Relaxed structures from a DFT study of Si3H8 adsorbed on Si-terminated C54-TiSi2(111) precovered with 10.3 Cl per nm²

They can include metastable forms and reference structures, such as a clean host or a free molecule. Learned potentials proposed many of the starting structures, and made any amorphous part.

A slab (Cl14H8Si51Ti24), relaxed in rev-vdW-DF2 with the first 30 atoms held:
97
Lattice="11.8869 0 0 -3.2621 11.4608 0 0 0 27.5" pbc="T T F"
Si 0.07 2.651 6
Si 6.014 2.651 6
Si 2.945 6.471 6
Si 8.889 6.471 6
Si -0.123 10.292 6
Si 5.82 10.292 6
Si 3.042 1.896 6.934
Si 8.986 1.896 6.934
Si -0.026 5.716 6.934
Si 5.917 5.716 6.934
Si 2.849 9.536 6.934
Si 8.792 9.536 6.934
Ti 5.072 0.384 7.256
Ti 11.016 0.384 7.256
Ti 2.004 4.204 7.256
Ti 7.947 4.204 7.256
Ti -1.065 8.024 7.256
Ti 4.879 8.024 7.256
Ti -0.968 3.448 8.19
Ti 4.975 3.448 8.19
Ti 1.907 7.269 8.19
Ti 7.85 7.269 8.19
Ti -1.162 11.089 8.19
Ti 4.782 11.089 8.19
Si 1.062 1.936 8.512
Si 7.005 1.936 8.512
Si 3.937 5.757 8.512
Si 9.88 5.757 8.512
Si 0.868 9.577 8.512
Si 6.812 9.577 8.512
Si 9.945 1.189 9.423
Si 0.934 5.016 9.427
Si 6.893 4.983 9.428
Si -2.126 8.84 9.433
Si 3.794 8.878 9.424
Si 3.967 1.208 9.457
Si 8.903 3.443 9.726
Si 2.91 3.486 9.685
Si -0.151 7.252 9.67
Si 5.756 7.3 9.668
Si 2.699 11.139 9.686
Si 8.629 11.086 9.71
Si -0.016 2.655 10.568
Si -0.264 10.319 10.565
Si 8.921 6.502 10.718
Si 5.749 10.335 10.651
Si 6.01 2.678 10.751
Si 2.964 6.591 10.784
Ti 4.87 4.986 11.038
Ti 7.722 8.728 10.959
Ti 1.76 8.863 11.013
Ti 8.011 1.185 11.082
Ti -1.027 4.928 11.115
Ti 2.019 1.143 11.23
Si 6.791 6.371 11.776
Ti 4.888 0.388 11.94
Si 3.945 2.809 11.922
Ti 7.922 4.101 11.95
Ti 1.832 4.15 11.923
Si 0.87 6.549 11.924
Ti -1.111 8.045 11.881
Ti 4.853 8.129 11.935
Ti 10.879 0.277 12.011
Si 3.664 10.328 12.028
Si -2.31 10.193 12.116
Si 10.08 2.682 12.23
Si 0.42 2.319 13.155
Si 0.481 9.589 13.17
Si 5.578 10.8 13.327
Cl 6.96 7.974 13.354
Cl 2.98 0.311 13.516
Si 4.27 5.368 13.479
Si 7.834 1.687 13.579
Si 10.269 5.418 13.566
Cl 8.637 10.622 14.108
Cl 2.242 4.829 14.24
Cl 8.151 5.022 14.22
Cl 3.911 7.449 14.161
Cl -1.831 7.545 14.173
Cl 5.79 1.259 14.259
Cl 0.757 2.027 15.22
Cl 5.219 4.633 15.202
Cl 1.086 9.331 15.153
Cl 8.723 2.119 15.403
Cl -0.784 4.866 15.391
Cl 5.362 10.288 15.373
H 7.895 8.373 16.389
H 7.895 6.048 17.081
H 4.465 7.541 17.142
Si 7.625 7.448 17.532
Si 5.418 7.708 18.283
H 5.667 10.895 18.417
H 8.578 7.776 18.636
H 5.116 6.643 19.291
Si 5.134 9.808 19.292
H 3.691 10.08 19.567
H 5.881 9.834 20.584

A slab (Cl14H8Si51Ti24), relaxed in rev-vdW-DF2 with the first 30 atoms held:
97
Lattice="11.8869 0 0 -3.2621 11.4608 0 0 0 27.5" pbc="T T F"
Si 0.07 2.651 6
Si 6.014 2.651 6
Si 2.945 6.471 6
Si 8.889 6.471 6
Si -0.123 10.292 6
Si 5.82 10.292 6
Si 3.042 1.896 6.934
Si 8.986 1.896 6.934
Si -0.026 5.716 6.934
Si 5.917 5.716 6.934
Si 2.849 9.536 6.934
Si 8.792 9.536 6.934
Ti 5.072 0.384 7.256
Ti 11.016 0.384 7.256
Ti 2.004 4.204 7.256
Ti 7.947 4.204 7.256
Ti -1.065 8.024 7.256
Ti 4.879 8.024 7.256
Ti -0.968 3.448 8.19
Ti 4.975 3.448 8.19
Ti 1.907 7.269 8.19
Ti 7.85 7.269 8.19
Ti -1.162 11.089 8.19
Ti 4.782 11.089 8.19
Si 1.062 1.936 8.512
Si 7.005 1.936 8.512
Si 3.937 5.757 8.512
Si 9.88 5.757 8.512
Si 0.868 9.577 8.512
Si 6.812 9.577 8.512
Si 9.945 1.189 9.423
Si 0.934 5.016 9.427
Si 6.893 4.984 9.428
Si -2.126 8.84 9.433
Si 3.793 8.878 9.424
Si 3.967 1.208 9.457
Si 8.903 3.443 9.726
Si 2.91 3.486 9.685
Si -0.151 7.252 9.67
Si 5.756 7.3 9.668
Si 2.699 11.139 9.686
Si 8.628 11.086 9.71
Si -0.016 2.655 10.568
Si -0.264 10.319 10.565
Si 8.921 6.502 10.718
Si 5.749 10.335 10.651
Si 6.01 2.678 10.751
Si 2.964 6.591 10.784
Ti 4.87 4.986 11.038
Ti 7.722 8.728 10.959
Ti 1.76 8.863 11.013
Ti 8.012 1.185 11.082
Ti -1.027 4.928 11.116
Ti 2.019 1.143 11.23
Si 6.791 6.371 11.776
Ti 4.888 0.388 11.941
Si 3.944 2.809 11.922
Ti 1.832 4.15 11.923
Si 0.871 6.55 11.925
Ti -1.111 8.045 11.881
Ti 4.853 8.129 11.935
Ti 10.879 0.277 12.01
Ti 7.922 4.101 11.95
Si 3.664 10.329 12.028
Si -2.31 10.193 12.116
Si 10.08 2.682 12.23
Si 0.419 2.319 13.155
Si 0.481 9.59 13.171
Si 5.578 10.802 13.326
Cl 6.96 7.974 13.354
Cl 2.98 0.311 13.517
Si 4.27 5.368 13.48
Si 7.833 1.688 13.579
Si 10.269 5.418 13.567
Cl 8.637 10.621 14.108
Cl 2.242 4.828 14.241
Cl 8.151 5.023 14.221
Cl 3.911 7.449 14.162
Cl -1.831 7.546 14.174
Cl 5.789 1.259 14.26
Cl 0.755 2.027 15.22
Cl 5.219 4.634 15.203
Cl 1.085 9.331 15.153
Cl 8.723 2.12 15.404
Cl -0.784 4.867 15.392
Cl 5.363 10.288 15.372
H 7.892 8.352 16.385
H 7.858 6.033 17.094
H 4.452 7.578 17.152
Si 7.611 7.44 17.536
Si 5.409 7.739 18.29
H 5.721 10.921 18.409
H 8.572 7.761 18.634
H 5.093 6.685 19.305
Si 5.159 9.851 19.285
H 3.72 10.153 19.546
H 5.895 9.868 20.584

A slab (Cl14H8Si51Ti24), relaxed in rev-vdW-DF2 with the first 30 atoms held:
97
Lattice="11.8869 0 0 -3.2621 11.4608 0 0 0 27.5" pbc="T T F"
Si 0.07 2.651 6
Si 6.014 2.651 6
Si 2.945 6.471 6
Si 8.889 6.471 6
Si -0.123 10.292 6
Si 5.82 10.292 6
Si 3.042 1.896 6.934
Si 8.986 1.896 6.934
Si -0.026 5.716 6.934
Si 5.917 5.716 6.934
Si 2.849 9.536 6.934
Si 8.792 9.536 6.934
Ti 5.072 0.384 7.256
Ti 11.016 0.384 7.256
Ti 2.004 4.204 7.256
Ti 7.947 4.204 7.256
Ti -1.065 8.024 7.256
Ti 4.879 8.024 7.256
Ti -0.968 3.448 8.19
Ti 4.975 3.448 8.19
Ti 1.907 7.269 8.19
Ti 7.85 7.269 8.19
Ti -1.162 11.089 8.19
Ti 4.782 11.089 8.19
Si 1.062 1.936 8.512
Si 7.005 1.936 8.512
Si 3.937 5.757 8.512
Si 9.88 5.757 8.512
Si 0.868 9.577 8.512
Si 6.812 9.577 8.512
Si 3.954 1.213 9.443
Si 9.963 1.206 9.398
Si 0.951 5.006 9.444
Si 6.907 5.003 9.425
Si -2.138 8.861 9.426
Si 3.77 8.879 9.464
Si -0.189 7.262 9.647
Si 8.882 3.446 9.695
Si 2.947 3.478 9.717
Si 5.739 7.292 9.671
Si 8.646 11.115 9.713
Si 2.683 11.166 9.686
Si 0.002 2.669 10.571
Si -0.219 10.3 10.59
Si 5.777 10.378 10.621
Si 2.908 6.508 10.686
Si 8.861 6.505 10.725
Si 5.976 2.686 10.751
Ti 8.021 1.242 11.018
Ti 4.894 4.99 10.984
Ti 7.744 8.776 10.954
Ti -1.087 4.912 11.102
Ti 2.019 1.136 11.214
Ti 1.842 8.85 11.297
Ti 1.848 4.149 11.927
Ti 7.88 4.129 11.919
Si 0.775 6.487 11.872
Si 6.753 6.454 11.9
Ti -1.178 8.035 11.87
Ti 4.756 8.09 11.943
Ti 10.897 0.263 12.024
Ti 4.902 0.361 11.989
Si 3.956 2.793 12.011
Si 3.791 10.488 12
Si -2.267 10.22 12.141
Si 10.051 2.643 12.186
Si 0.388 2.367 13.154
Si 0.282 9.635 13.264
Si 4.309 4.77 13.404
Si 5.728 10.493 13.397
Cl 2.94 0.405 13.519
Si 7.886 1.321 13.532
Si 10.189 5.412 13.527
Cl 2.961 8.054 13.507
Cl 6.418 7.519 13.816
Cl -2.124 7.502 14.085
Cl 8.661 10.616 14.149
Cl 8.118 4.786 14.246
Cl 2.282 5.032 14.224
Cl 5.879 0.851 14.344
Cl 0.729 2.096 15.219
Cl 5.138 4.12 15.206
Cl 8.788 1.899 15.322
Cl -0.769 4.982 15.338
Cl 0.552 9.374 15.319
Cl 5.52 10.041 15.458
H 4.066 7.12 16.015
H 7.457 7.934 16.916
H 7.256 5.542 17.255
Si 4.426 7.044 17.465
Si 6.758 6.877 17.709
H 3.793 5.802 18.017
H 2.098 9.086 18.242
H 4.281 10.147 18.281
Si 3.535 8.894 18.604
H 7.122 7.047 19.148
H 3.629 8.654 20.075

A slab (Cl14H8Si51Ti24), relaxed in rev-vdW-DF2 with the first 30 atoms held:
97
Lattice="11.8869 0 0 -3.2621 11.4608 0 0 0 27.5" pbc="T T F"
Si 0.07 2.651 6
Si 6.014 2.651 6
Si 2.945 6.471 6
Si 8.889 6.471 6
Si -0.123 10.292 6
Si 5.82 10.292 6
Si 3.042 1.896 6.934
Si 8.986 1.896 6.934
Si -0.026 5.716 6.934
Si 5.917 5.716 6.934
Si 2.849 9.536 6.934
Si 8.792 9.536 6.934
Ti 5.072 0.384 7.256
Ti 11.016 0.384 7.256
Ti 2.004 4.204 7.256
Ti 7.947 4.204 7.256
Ti -1.065 8.024 7.256
Ti 4.879 8.024 7.256
Ti -0.968 3.448 8.19
Ti 4.975 3.448 8.19
Ti 1.907 7.269 8.19
Ti 7.85 7.269 8.19
Ti -1.162 11.089 8.19
Ti 4.782 11.089 8.19
Si 1.062 1.936 8.512
Si 7.005 1.936 8.512
Si 3.937 5.757 8.512
Si 9.88 5.757 8.512
Si 0.868 9.577 8.512
Si 6.812 9.577 8.512
Si 9.921 1.188 9.434
Si 0.928 5.024 9.429
Si 6.906 5.048 9.443
Si -2.129 8.831 9.43
Si 3.955 1.239 9.454
Si 3.83 8.825 9.459
Si 8.841 3.478 9.644
Si 2.912 3.534 9.721
Si -0.176 7.254 9.673
Si 5.838 7.255 9.742
Si 2.67 11.089 9.696
Si 8.669 11.084 9.698
Si 5.917 2.716 10.524
Si 0.031 2.641 10.574
Si -0.276 10.338 10.588
Si 5.717 10.342 10.634
Si 2.944 6.506 10.733
Si 8.819 6.46 10.834
Ti 7.874 1.165 11.001
Ti -1.005 4.901 11.031
Ti 7.731 8.815 10.995
Ti 1.771 8.856 10.998
Ti 5.017 5.021 11.238
Ti 2.043 1.179 11.293
Ti 10.859 0.301 11.933
Si 9.841 2.6 11.874
Ti 7.839 4.12 11.915
Si 0.893 6.613 11.942
Ti -1.192 7.988 11.896
Ti 4.79 8.027 11.91
Ti 4.946 0.365 11.98
Si 3.98 2.793 12.019
Ti 1.806 4.126 12.021
Si -2.264 10.245 12.108
Si 3.724 10.287 12.112
Si 6.933 6.606 12.388
Si 6.083 2.663 13.123
Si 0.388 1.966 13.247
Si 0.352 9.53 13.169
Si 6.437 9.459 13.187
Cl -0.278 4.246 13.433
Cl 3.101 0.346 13.609
Si 4.354 5.631 13.619
Cl 9.587 0.06 14.024
Cl 3.456 7.601 14.034
Cl 3.138 11.118 14.069
Cl -1.775 7.176 14.168
Cl 8.542 4.284 14.295
Cl 2.658 4.493 14.451
Si 8.062 6.454 14.574
Cl 7.386 8.879 15.082
Cl 5.779 2.507 15.222
Cl 0.716 9.165 15.202
Cl 0.616 1.744 15.319
Cl 5.492 5.712 15.417
H 9.04 2.11 16.102
Cl 8.338 6.355 16.656
H 5.495 10.319 17.476
Si 9.168 1.996 17.587
H 7.849 10.898 17.62
H 10.25 2.934 18.025
Si 6.482 11.245 18.114
H 6.648 3.906 18.195
H 6.105 1.54 18.316
Si 7.145 2.566 18.628
H 6.439 11.035 19.592
H 7.354 2.587 20.107

A slab (Cl14Si48Ti24), relaxed in rev-vdW-DF2 with the first 30 atoms held:
86
Lattice="11.8869 0 0 -3.2621 11.4608 0 0 0 27.5" pbc="T T F"
Si 0.07 2.651 6
Si 6.014 2.651 6
Si 2.945 6.471 6
Si 8.889 6.471 6
Si -0.123 10.292 6
Si 5.82 10.292 6
Si 3.042 1.896 6.934
Si 8.986 1.896 6.934
Si -0.026 5.716 6.934
Si 5.917 5.716 6.934
Si 2.849 9.536 6.934
Si 8.792 9.536 6.934
Ti 5.072 0.384 7.256
Ti 11.016 0.384 7.256
Ti 2.004 4.204 7.256
Ti 7.947 4.204 7.256
Ti -1.065 8.024 7.256
Ti 4.879 8.024 7.256
Ti -0.968 3.448 8.19
Ti 4.975 3.448 8.19
Ti 1.907 7.269 8.19
Ti 7.85 7.269 8.19
Ti -1.162 11.089 8.19
Ti 4.782 11.089 8.19
Si 1.062 1.936 8.512
Si 7.005 1.936 8.512
Si 3.937 5.757 8.512
Si 9.88 5.757 8.512
Si 0.868 9.577 8.512
Si 6.812 9.577 8.512
Si 9.946 1.189 9.422
Si 0.934 5.015 9.426
Si 6.893 4.983 9.428
Si -2.126 8.84 9.433
Si 3.794 8.878 9.424
Si 3.967 1.208 9.457
Si 8.902 3.443 9.726
Si 2.911 3.485 9.685
Si -0.151 7.252 9.669
Si 5.755 7.301 9.669
Si 2.699 11.139 9.686
Si 8.629 11.086 9.71
Si -0.017 2.655 10.568
Si -0.264 10.318 10.565
Si 8.921 6.501 10.716
Si 5.751 10.336 10.656
Si 6.008 2.678 10.752
Si 2.964 6.592 10.786
Ti 4.869 4.985 11.035
Ti 7.723 8.727 10.958
Ti 1.762 8.863 11.015
Ti 8.011 1.185 11.076
Ti -1.029 4.926 11.116
Ti 2.02 1.142 11.227
Si 6.792 6.367 11.773
Ti 4.89 0.387 11.94
Si 3.944 2.809 11.925
Ti 1.832 4.149 11.92
Si 0.868 6.549 11.921
Ti -1.113 8.043 11.881
Ti 4.856 8.127 11.939
Ti 10.88 0.275 12.012
Ti 7.921 4.097 11.952
Si 3.67 10.33 12.033
Si -2.308 10.192 12.114
Si 10.078 2.678 12.229
Si 0.419 2.319 13.152
Si 0.479 9.588 13.168
Cl 6.968 7.973 13.347
Si 5.587 10.788 13.344
Cl 2.98 0.311 13.512
Si 4.263 5.357 13.474
Si 7.836 1.665 13.577
Si 10.262 5.415 13.567
Cl 8.646 10.624 14.107
Cl 2.225 4.847 14.232
Cl 8.146 5.019 14.23
Cl 3.937 7.436 14.18
Cl -1.833 7.543 14.177
Cl 5.793 1.235 14.261
Cl 1.084 9.33 15.149
Cl 0.768 2.03 15.217
Cl 5.2 4.579 15.182
Cl 8.723 2.111 15.399
Cl -0.785 4.857 15.386
Cl 5.399 10.269 15.39
